Relaxed structures: Pm-3m NbIr3(111) on R-3 MgPSe3(0001)

4 cells of NbIr3(111) on 3 of MgPSe3(0001), with [01-1] along [10-10]; the film is strained by +0.7% and +0.7% in the plane and −0.1% along its normal. The learned potential PET-MAD placed the film on the substrate, for up to three pairs of terminations. DFT then relaxed up to 6 Å on each side of the interface, with the rest of the substrate held and the rest of the film rigid, and the same atoms of each slab alone.

The interface (72 Ir, 18 Mg, 24 Nb, 18 P and 54 Se atoms), relaxed in r2SCAN+rVV10:
186
Lattice="0 11.0709 0 -9.5877 -5.5354 0 0 0 44.8" pbc="T T F"
Se -8.503 -3.698 7.268
Se -5.344 -1.861 7.269
Se -8.533 0.018 7.269
Se -2.141 0.018 7.269
Se -5.307 1.837 7.268
Se -8.54 3.675 7.269
Se -2.148 3.675 7.269
Se -5.337 5.553 7.269
Se -2.111 7.373 7.268
P -6.393 -3.691 7.871
P -3.197 1.844 7.871
P -0.001 7.38 7.871
Mg -3.2 -1.844 8.975
Mg -6.395 0.001 8.993
Mg -0.004 0.001 8.993
Mg -6.395 3.691 8.975
Mg -0.004 3.691 8.975
Mg -3.2 5.537 8.993
P -6.393 -3.688 10.085
P -3.197 1.847 10.085
P -0.001 7.382 10.085
Se -7.456 -1.867 10.69
Se -4.244 0.017 10.69
Se -7.48 1.856 10.693
Se -1.088 1.856 10.693
Se -4.26 3.669 10.69
Se -7.44 5.552 10.69
Se -1.048 5.552 10.69
Se -4.284 7.391 10.693
Se -1.065 9.204 10.69
Se -8.553 -3.698 13.977
Se -5.318 -1.815 13.977
Se -8.501 -0.022 13.977
Se -2.109 -0.022 13.977
Se -5.357 1.837 13.977
Se -8.514 3.72 13.977
Se -2.122 3.72 13.977
Se -5.305 5.513 13.977
Se -2.161 7.373 13.977
P -6.392 0 14.581
P 0 0 14.581
P -3.196 5.535 14.581
Mg -6.392 -3.69 15.664
Mg -3.196 -1.845 15.714
Mg -3.196 1.845 15.664
Mg -6.392 3.69 15.714
Mg 0 3.69 15.714
Mg 0 7.381 15.664
P -6.392 0 16.797
P 0 0 16.797
P -3.196 5.535 16.797
Se -7.427 -1.837 17.4
Se -4.283 0.022 17.4
Se -7.465 1.815 17.4
Se -1.073 1.815 17.4
Se -4.231 3.698 17.4
Se -7.479 5.558 17.4
Se -1.087 5.558 17.4
Se -4.269 7.351 17.4
Se -1.035 9.234 17.4
Se -8.503 3.614 20.446
Se -5.455 5.517 20.384
Se -8.539 -3.571 20.643
Se -5.22 1.895 20.604
Se -2.107 7.575 20.683
Se -5.247 -1.913 20.835
Se -8.523 -0.067 20.778
Se -2.295 -0.104 20.836
Se -2.019 3.543 20.785
P -6.401 3.678 21.154
P -9.536 -1.834 21.65
Mg -3.172 5.567 21.746
P -3.235 9.173 21.871
Mg -9.562 5.492 21.951
Mg -9.566 1.912 22.171
Mg -6.491 7.298 22.18
Mg -6.23 0.042 22.26
Mg -3.084 1.794 22.438
P -6.169 3.709 23.339
Se -4.681 6.28 23.714
Se -7.444 1.9 23.786
Se -7.703 5.274 23.925
Se -0.669 1.454 24.012
Se -7.226 -1.69 24.197
Se -4.221 0.278 24.187
Se -0.885 5.899 24.164
P -9.512 -1.823 24.251
Se -1.219 9.273 24.424
Se -3.374 3.468 24.61
P -4.027 8.065 24.914
Nb -2.501 -0.346 26.252
Nb -7.295 2.292 26.441
Ir -7.29 5.094 26.424
Nb -2.435 5.062 26.385
Ir -4.892 6.424 26.383
Ir -2.371 7.865 26.417
Nb -7.311 -3.217 26.492
Ir -4.905 -1.786 26.54
Ir -7.268 -0.489 26.512
Ir -4.905 0.905 26.517
Ir -0.151 0.992 26.491
Ir -4.896 3.685 26.503
Ir -0.077 6.449 26.499
Ir -0.062 9.222 26.548
Ir -2.512 2.328 26.577
Ir -0.109 3.674 26.555
Nb -4.105 2.318 28.646
Nb -8.868 5.1 28.607
Ir -4.062 5.101 28.648
Ir -6.472 6.48 28.624
Nb -4.061 7.857 28.646
Ir -8.849 -3.234 28.684
Ir -6.498 -1.864 28.678
Nb -8.873 -0.431 28.651
Ir -4.053 -0.438 28.682
Ir -6.498 0.948 28.658
Ir -1.696 0.924 28.692
Ir -8.851 2.314 28.675
Ir -6.496 3.702 28.651
Ir -1.701 3.74 28.702
Ir -1.696 6.485 28.676
Ir -1.691 9.271 28.665
Ir -8.07 -4.6 30.917
Ir -5.678 -3.22 30.9
Ir -8.073 -1.837 30.918
Ir -3.286 -1.833 30.903
Ir -0.89 -0.451 30.92
Ir -8.077 0.938 30.928
Ir -3.287 0.933 30.921
Ir -5.696 2.322 30.917
Ir -8.081 3.702 30.917
Ir -3.292 3.71 30.92
Nb -5.682 5.081 30.94
Ir -0.893 5.093 30.916
Ir -3.288 6.472 30.908
Nb -0.892 7.859 30.932
Nb -5.675 -0.44 30.951
Nb -0.894 2.317 30.952
Nb -7.279 -3.213 33.147
Ir -4.883 -1.83 33.148
Ir -7.28 -0.444 33.147
Nb -2.485 -0.446 33.147
Ir -4.882 0.937 33.147
Ir -0.089 0.938 33.148
Nb -7.279 2.322 33.147
Ir -2.486 2.323 33.147
Ir -4.883 3.705 33.148
Ir -0.088 3.705 33.147
Ir -7.28 5.091 33.147
Nb -2.485 5.09 33.147
Ir -4.882 6.473 33.147
Ir -0.089 6.473 33.148
Ir -2.486 7.859 33.147
Ir -0.088 9.241 33.147
Ir -8.879 -3.214 35.398
Ir -6.477 -1.827 35.396
Nb -8.881 -0.449 35.445
Ir -4.085 -0.447 35.398
Ir -6.478 0.933 35.398
Ir -1.683 0.941 35.396
Ir -8.879 2.321 35.398
Nb -4.087 2.319 35.445
Ir -6.477 3.708 35.396
Ir -1.685 3.7 35.398
Nb -8.881 5.087 35.445
Ir -4.085 5.089 35.398
Ir -6.478 6.468 35.398
Ir -1.683 6.476 35.396
Nb -4.087 7.854 35.445
Ir -1.685 9.236 35.398
Ir -8.095 -4.636 37.565
Ir -5.643 -3.217 37.564
Ir -3.301 -1.868 37.565
Ir -8.092 -1.797 37.565
Nb -5.676 -0.445 37.578
Ir -0.849 -0.449 37.564
Ir -8.095 0.9 37.565
Ir -3.298 0.971 37.565
Ir -5.643 2.319 37.564
Nb -0.882 2.323 37.578
Ir -8.092 3.739 37.565
Ir -3.301 3.668 37.565
Nb -5.676 5.091 37.578
Ir -0.849 5.086 37.564
Ir -3.298 6.507 37.565
Nb -0.882 7.859 37.578

The strained slab of Pm-3m NbIr3(111) alone (72 Ir and 24 Nb atoms), relaxed in r2SCAN+rVV10:
96
Lattice="0 11.0709 0 -9.5877 -5.5354 0 0 0 25.6" pbc="T T F"
Nb -7.3 -3.248 7.266
Ir -4.878 -1.887 7.264
Ir -7.324 -0.473 7.264
Nb -2.506 -0.48 7.267
Ir -0.084 0.88 7.264
Ir -4.873 0.953 7.262
Nb -7.3 2.288 7.267
Ir -2.53 2.295 7.264
Ir -4.878 3.648 7.264
Ir -0.079 3.721 7.262
Ir -7.324 5.063 7.263
Nb -2.506 5.056 7.267
Ir -0.084 6.416 7.264
Ir -4.873 6.489 7.262
Ir -2.53 7.831 7.264
Ir -0.079 9.257 7.262
Ir -8.876 -3.23 9.437
Ir -6.491 -1.855 9.438
Nb -8.883 -0.462 9.365
Ir -4.082 -0.463 9.437
Ir -6.492 0.929 9.437
Ir -1.697 0.913 9.438
Ir -8.876 2.305 9.437
Nb -4.089 2.306 9.365
Ir -6.491 3.681 9.438
Ir -1.698 3.697 9.437
Nb -8.883 5.074 9.365
Ir -4.082 5.073 9.437
Ir -1.697 6.449 9.438
Ir -6.492 6.465 9.437
Nb -4.089 7.841 9.365
Ir -1.698 9.232 9.437
Ir -8.089 -4.619 11.669
Ir -5.694 -3.235 11.672
Ir -8.087 -1.854 11.672
Ir -3.295 -1.851 11.669
Nb -5.693 -0.468 11.7
Ir -0.901 -0.467 11.672
Ir -8.089 0.917 11.669
Ir -3.293 0.913 11.672
Ir -5.695 2.301 11.672
Nb -0.899 2.299 11.7
Ir -8.087 3.681 11.672
Ir -3.295 3.684 11.669
Nb -5.693 5.067 11.7
Ir -0.901 5.068 11.672
Ir -3.293 6.449 11.672
Nb -0.899 7.835 11.7
Nb -7.287 -3.23 13.907
Ir -4.89 -1.847 13.907
Ir -7.288 -0.461 13.907
Nb -2.493 -0.462 13.907
Ir -4.89 0.921 13.907
Ir -0.097 0.921 13.907
Nb -7.287 2.305 13.907
Ir -2.494 2.307 13.907
Ir -4.89 3.689 13.907
Ir -0.096 3.688 13.907
Ir -7.288 5.074 13.907
Nb -2.493 5.073 13.907
Ir -4.89 6.456 13.907
Ir -0.097 6.456 13.907
Ir -2.494 7.842 13.907
Ir -0.096 9.224 13.907
Ir -8.887 -3.231 16.157
Ir -6.484 -1.844 16.156
Nb -8.889 -0.466 16.204
Ir -4.093 -0.463 16.157
Ir -6.486 0.916 16.158
Ir -1.691 0.924 16.156
Ir -8.887 2.304 16.157
Nb -4.095 2.302 16.204
Ir -6.484 3.692 16.156
Ir -1.692 3.684 16.158
Nb -8.889 5.07 16.204
Ir -4.093 5.072 16.157
Ir -6.486 6.451 16.158
Ir -1.691 6.459 16.156
Nb -4.095 7.838 16.204
Ir -1.692 9.219 16.158
Ir -8.102 -4.652 18.324
Ir -5.65 -3.234 18.323
Ir -3.309 -1.884 18.324
Ir -8.1 -1.813 18.325
Nb -5.684 -0.461 18.338
Ir -0.856 -0.466 18.323
Ir -8.102 0.883 18.324
Ir -3.306 0.954 18.325
Ir -5.65 2.302 18.323
Nb -0.89 2.306 18.338
Ir -8.1 3.722 18.325
Ir -3.309 3.651 18.324
Nb -5.684 5.074 18.338
Ir -0.856 5.07 18.323
Ir -3.306 6.49 18.325
Nb -0.89 7.842 18.338
